Relaxed structures: Fm-3m Ar(110) on C2/c Al2Ge2O7(110)

5 cells of Ar(110) on 2 of Al2Ge2O7(110), with [001] along [1-10]; the film is strained by +4.2% and +0.2% in the plane and −1.2% along its normal. The learned potential PET-MAD placed the film on the substrate, for up to three pairs of terminations. DFT then relaxed up to 6 Å on each side of the interface, with the rest of the substrate held and the rest of the film rigid, and the same atoms of each slab alone.

The interface (Al32Ar50Ge32O112), relaxed in r2SCAN+rVV10:
226
Lattice="5.2479 0 0 -0.6666 18.8583 0 0 0 53.76" pbc="T T F"
O 3.802 3.613 7.247
O 0.845 13.042 7.247
O 4.056 0.618 7.936
O 1.099 10.047 7.936
Ge 3.366 2.161 8.05
Ge 0.409 11.59 8.05
O 1.647 2.115 8.325
O 3.938 11.544 8.325
Al 4.368 4.577 8.601
O 0.729 5.119 8.567
Al 1.411 14.006 8.601
O 3.02 14.548 8.567
O 2.555 7.618 9.247
O -0.402 17.047 9.247
O 0.123 7.612 9.307
Al 1.299 8.983 9.345
O 2.413 17.041 9.307
Al 3.59 18.412 9.345
O 4.444 2.892 9.634
O 1.487 12.321 9.634
Ge 1.522 6.212 9.658
Ge 3.813 15.641 9.658
O 3.145 5.049 9.796
O 0.188 14.478 9.796
Ge 0.849 2.067 9.888
Ge 3.14 11.496 9.888
O 0.475 0.38 10.164
Al 3.986 8.327 10.208
O 2.765 9.809 10.164
Al 1.029 17.756 10.208
O 3.049 0.249 10.616
O 0.092 9.678 10.616
O 1.71 2.976 11.031
O 4 12.405 11.031
Al 3.316 3.669 11.084
Al 0.359 13.098 11.084
O 1.146 5.996 11.372
O 3.437 15.425 11.372
O 3.848 7.479 11.714
O 0.891 16.909 11.714
O 4.109 2.292 12.197
Ge 4.897 6.246 12.249
O 1.152 11.722 12.197
Ge 1.939 15.675 12.249
Ge 3.425 0.651 12.302
Ge 0.467 10.081 12.302
O 4.117 4.652 12.369
O 1.16 14.082 12.369
O 1.512 8.917 12.991
O 3.802 18.347 12.991
O 1.903 0.866 13.121
O 4.193 10.295 13.121
Al 4.813 3.299 13.548
Al 1.856 12.728 13.548
O 1.142 4.014 13.68
O 3.433 13.444 13.68
O 0.054 6.756 13.886
O 2.345 16.185 13.886
Al 1.581 7.802 14.32
Al 3.871 17.231 14.32
O 2.671 6.352 14.479
O -0.286 15.782 14.479
O 5.083 1.816 14.707
O 2.126 11.245 14.707
Ge 1.307 0.838 14.76
Ge 2.19 4.687 14.847
Ge 3.598 10.267 14.76
Ge 4.48 14.116 14.847
O 3.662 3.709 14.9
O 0.705 13.138 14.9
O 3.116 8.601 15.129
O 0.159 18.031 15.129
Al 4.207 7.152 15.287
Al 1.25 16.581 15.287
O 0.486 8.198 15.721
O 2.776 17.627 15.721
O 2.355 1.51 15.928
O 4.646 10.939 15.928
Al 3.932 2.226 16.059
Al 0.974 11.655 16.059
O 1.594 4.659 16.487
O 3.885 14.088 16.487
O 4.276 6.037 16.616
O 1.319 15.466 16.616
O 4.626 0.885 17.229
O 1.669 10.314 17.229
Ge 0.061 4.859 17.294
Ge 2.351 14.288 17.294
O 4.556 3.259 17.422
Ge 0.917 8.714 17.357
O 1.599 12.688 17.422
Ge 3.208 18.143 17.357
O 1.949 7.536 18.035
O 4.24 16.965 18.035
O 4.631 8.914 18.165
O 1.674 18.343 18.165
Al 0.003 1.917 18.592
Al 2.294 11.347 18.592
O 1.58 2.633 18.723
O 3.87 12.062 18.723
O 0.492 5.375 18.93
O 2.783 14.804 18.93
Al 2.018 6.421 19.364
Al 4.309 15.85 19.364
O 3.109 4.971 19.523
O 0.152 14.4 19.523
O 0.273 0.435 19.751
Ge 4.036 8.886 19.804
O 2.563 9.864 19.751
Ge 1.078 18.315 19.804
O 4.1 2.327 19.944
Ge 2.627 3.305 19.891
O 1.143 11.756 19.944
Ge -0.33 12.735 19.891
O 3.554 7.22 20.172
O 0.597 16.649 20.172
Al 4.645 5.771 20.331
Al 1.687 15.2 20.331
O 0.923 6.817 20.765
O 3.214 16.246 20.765
O 2.793 0.129 20.971
O -0.164 9.558 20.971
Al 4.369 0.845 21.103
Al 1.412 10.274 21.103
O 2.032 3.278 21.53
O 4.323 12.707 21.53
O 4.714 4.655 21.66
O 1.757 14.084 21.66
Ge 0.511 3.494 22.349
O 2.114 8.917 22.279
Ge 2.8 12.921 22.348
O 4.407 18.348 22.277
Ge 1.334 7.325 22.403
Ge 3.626 16.756 22.401
O 5.066 1.856 22.459
O 2.109 11.283 22.457
O 2.383 6.096 22.942
O 4.676 15.526 22.937
O -0.161 7.58 23.284
O 2.13 17.009 23.279
Al 0.628 0.47 23.561
O 2.231 1.172 23.604
Al 2.913 9.9 23.564
O 4.515 10.6 23.604
O 0.891 3.898 24.035
O 3.18 13.325 24.033
Al 2.245 5.246 24.445
Al 4.533 14.674 24.439
O 3.472 3.763 24.482
O 0.511 13.193 24.47
Ge 3.104 2.073 24.743
Ge 0.14 11.505 24.74
O 0.136 17.956 24.849
O 3.088 8.529 24.854
O 4.747 1.247 25.01
Ge 4.703 7.367 24.999
O 1.779 10.675 25.006
Ge 1.748 16.795 24.994
Al 4.932 4.596 25.309
O 0.861 5.963 25.349
Al 1.97 14.026 25.298
O 3.149 15.394 25.34
O 3.673 5.958 25.406
O 0.713 15.387 25.399
Al 1.861 9.013 26.045
Al 4.159 18.435 26.044
O 0.253 8.461 26.084
O 2.55 17.89 26.077
O 2.308 2.025 26.312
O 4.588 11.467 26.309
Ge 0.596 1.987 26.622
Ge 2.878 11.426 26.628
O -0.107 3.523 26.714
O 2.162 12.957 26.704
O 0.156 0.526 27.407
O 2.429 9.967 27.408
Ar 2.675 4.591 28.641
Ar 2.237 15.619 28.759
Ar 2.824 0.442 29.515
Ar 3.738 7.924 29.576
Ar 3.713 12.188 29.568
Ar 0.171 2.681 30.343
Ar -0.376 17.147 30.756
Ar 1.052 9.986 31.067
Ar 0.977 6.119 31.489
Ar 0.908 13.695 31.549
Ar 3.815 0.306 33.24
Ar 3.616 4.063 33.193
Ar 3.587 7.859 33.31
Ar 3.55 11.578 33.25
Ar 3.365 15.358 33.416
Ar 1.174 2.129 35.116
Ar 1.041 5.9 35.116
Ar 0.907 9.672 35.116
Ar 0.774 13.444 35.116
Ar 0.641 17.215 35.116
Ar 3.865 0.243 36.925
Ar 3.731 4.014 36.925
Ar 3.598 7.786 36.925
Ar 3.465 11.558 36.925
Ar 3.331 15.329 36.925
Ar 1.174 2.129 38.733
Ar 1.041 5.9 38.733
Ar 0.907 9.672 38.733
Ar 0.774 13.444 38.733
Ar 0.641 17.215 38.733
Ar 3.865 0.243 40.542
Ar 3.731 4.014 40.542
Ar 3.598 7.786 40.542
Ar 3.465 11.558 40.542
Ar 3.331 15.329 40.542
Ar 1.163 2.116 42.508
Ar 1.03 5.888 42.508
Ar 0.896 9.659 42.508
Ar 0.763 13.431 42.508
Ar 0.63 17.203 42.508
Ar 3.834 0.22 44.416
Ar 3.701 3.991 44.416
Ar 3.567 7.763 44.416
Ar 3.434 11.535 44.416
Ar 3.301 15.306 44.416
Ar 1.137 2.127 46.265
Ar 1.004 5.899 46.265
Ar 0.871 9.67 46.265
Ar 0.737 13.442 46.265
Ar 0.604 17.214 46.265

The strained slab of Fm-3m Ar(110) alone (Ar50), relaxed in r2SCAN+rVV10:
50
Lattice="5.2479 0 0 -0.6666 18.8583 0 0 0 30.24" pbc="T T F"
Ar 3.845 0.205 6.716
Ar 3.692 3.987 6.736
Ar 3.57 7.751 6.733
Ar 3.433 11.519 6.729
Ar 3.301 15.29 6.727
Ar 1.152 2.087 8.578
Ar 1.027 5.852 8.577
Ar 0.885 9.618 8.582
Ar 0.761 13.385 8.591
Ar 0.636 17.173 8.577
Ar 3.869 0.206 10.468
Ar 3.742 3.977 10.476
Ar 3.609 7.755 10.473
Ar 3.479 11.515 10.457
Ar 3.331 15.291 10.472
Ar 1.207 2.099 12.375
Ar 1.073 5.871 12.375
Ar 0.94 9.642 12.375
Ar 0.807 13.414 12.375
Ar 0.673 17.186 12.375
Ar 3.897 0.213 14.184
Ar 3.764 3.985 14.184
Ar 3.63 7.756 14.184
Ar 3.497 11.528 14.184
Ar 3.364 15.3 14.184
Ar 1.207 2.099 15.993
Ar 1.073 5.871 15.993
Ar 0.94 9.642 15.993
Ar 0.807 13.414 15.993
Ar 0.673 17.186 15.993
Ar 3.897 0.213 17.801
Ar 3.764 3.985 17.801
Ar 3.63 7.756 17.801
Ar 3.497 11.528 17.801
Ar 3.364 15.3 17.801
Ar 1.196 2.086 19.767
Ar 1.062 5.858 19.767
Ar 0.929 9.63 19.767
Ar 0.796 13.401 19.767
Ar 0.662 17.173 19.767
Ar 3.866 0.19 21.675
Ar 3.733 3.962 21.675
Ar 3.6 7.733 21.675
Ar 3.466 11.505 21.675
Ar 3.333 15.277 21.675
Ar 1.17 2.097 23.524
Ar 1.036 5.869 23.524
Ar 0.903 9.641 23.524
Ar 0.77 13.412 23.524
Ar 0.637 17.184 23.524
